Relaxed point defects in Pt3Ni2Pd4 (I4/mmm)

Each is one defect in a periodic cell, named by the atoms that it adds and removes. Nearby atoms may have rearranged, and its site needn't be the most stable one. Unless it was free, the lattice is the bulk crystal's, which may come from another functional.

One interstitial H atom (HNi10Pd20Pt15, net moment 22.7 μB), relaxed in r2SCAN with the lattice free:
46
Lattice="5.4807 2.7403 0 8.221 -2.7403 0 -20.5525 6.8508 -17.0977" pbc="T T T"
Ni -16.443 5.481 -15.327
Ni -13.704 5.48 -15.327
Ni -10.962 5.48 -15.327
Ni -8.221 5.48 -15.327
Ni -13.703 8.22 -15.327
Pt -9.594 4.11 -13.612
Pt -6.852 4.11 -13.61
Pt -12.331 6.85 -13.612
Pt -6.854 6.848 -13.61
Pt -9.591 6.852 -13.61
Pd -8.228 2.743 -11.589
Pd -5.484 2.744 -11.584
Pd -10.962 5.48 -11.598
Pd -8.22 5.476 -11.584
Pd -5.476 5.477 -11.589
Pd -4.054 1.375 -9.604
Pd -9.573 4.102 -9.564
Pd -6.852 4.11 -9.565
Pd -4.131 4.118 -9.564
Pd -1.429 4.104 -9.604
H -0.001 4.11 -8.552
Pd -2.742 2.74 -7.54
Pd 0.005 2.682 -7.5
Pd -5.488 2.798 -7.5
Pd 2.747 2.759 -7.54
Pd -2.749 5.461 -7.54
Pd -4.107 1.371 -5.521
Pd -1.375 1.363 -5.516
Pd 1.369 1.369 -5.507
Pd 4.113 1.376 -5.516
Pd -1.376 4.108 -5.521
Pt -0.001 0.001 -3.492
Pt 2.741 -0.002 -3.495
Pt 5.479 -0.001 -3.495
Pt -0.003 2.741 -3.495
Pt 2.739 2.738 -3.492
Ni 4.109 -1.37 -1.778
Ni 6.849 -1.37 -1.777
Ni 1.369 1.369 -1.777
Ni 4.11 1.369 -1.777
Ni 6.85 1.368 -1.778
Pt 2.739 -0.001 -0.003
Pt 5.479 -0.001 -0.003
Pt 8.22 -0.001 -0.003
Pt 10.96 -0.001 -0.004
Pt 5.479 2.74 -0.004
